Relaxed surfaces of AlMgGe2Rb2 (Pccm)

Miller indices refer to the conventional cell with roughly a = 6.2 Å, b = 8.9 Å, c = 6.2 Å. A slab's termination, or an adsorbate's site, needn't be the most stable one. Unless it was free, the lattice is the bulk crystal's, which may come from another functional.

A (010) slab (2 Al, 4 Ge, 2 Mg and 4 Rb atoms), relaxed in RPBE:
12
Lattice="6.45 0 0 0 6.4732 0 0 0 22.1505" pbc="T T F"
Rb 3.225 1.647 7.911
Rb 0 4.827 7.911
Ge 0 1.483 9.544
Ge 3.225 4.99 9.544
Al 1.612 0 11.075
Al 4.837 0 11.075
Mg 1.612 3.237 11.075
Mg 4.837 3.237 11.075
Ge 3.225 1.483 12.606
Ge 0 4.99 12.606
Rb 0 1.647 14.239
Rb 3.225 4.827 14.239

A (010) slab with H added as an adsorbate (2 Al, 4 Ge, 1 H, 2 Mg and 4 Rb atoms), relaxed in RPBE with the first 8 atoms held:
13
Lattice="6.45 0 0 0 6.4732 0 0 0 22.1505" pbc="T T F"
Rb 3.225 1.647 6.661
Rb 0 4.827 6.661
Ge 0 1.483 8.294
Ge 3.225 4.99 8.294
Al 1.612 0 9.825
Al 4.837 0 9.825
Mg 1.612 3.237 9.825
Mg 4.837 3.237 9.825
Ge 0 4.943 11.259
Ge 3.225 1.474 11.389
Rb 0 1.632 12.927
Rb 3.224 4.821 12.942
H 0.002 5.186 12.887

A (010) slab with OH added as an adsorbate (2 Al, 4 Ge, 1 H, 2 Mg, 1 O and 4 Rb atoms), relaxed in RPBE with the first 8 atoms held:
14
Lattice="6.45 0 0 0 6.4732 0 0 0 22.1505" pbc="T T F"
Rb 3.225 1.647 6.661
Rb 0 4.827 6.661
Ge 0 1.483 8.294
Ge 3.225 4.99 8.294
Al 1.612 0 9.825
Al 4.837 0 9.825
Mg 1.612 3.237 9.825
Mg 4.837 3.237 9.825
Ge 3.226 1.524 11.273
Ge 0.004 4.996 11.374
Rb 6.343 1.609 12.996
Rb 3.247 4.911 12.988
O 3.469 1.215 13.373
H 2.913 1.873 13.818

A (010) slab with OH added as an adsorbate (2 Al, 4 Ge, 1 H, 2 Mg, 1 O and 4 Rb atoms), relaxed in RPBE with the first 8 atoms held:
14
Lattice="6.45 0 0 0 6.4732 0 0 0 22.1505" pbc="T T F"
Rb 3.225 1.647 6.661
Rb 0 4.827 6.661
Ge 0 1.483 8.294
Ge 3.225 4.99 8.294
Al 1.612 0 9.825
Al 4.837 0 9.825
Mg 1.612 3.237 9.825
Mg 4.837 3.237 9.825
Ge 3.225 1.527 11.275
Ge 0 4.989 11.372
Rb 0 1.575 13.016
Rb 3.225 4.946 12.963
O 3.225 1.181 13.386
H 3.225 2.052 13.81
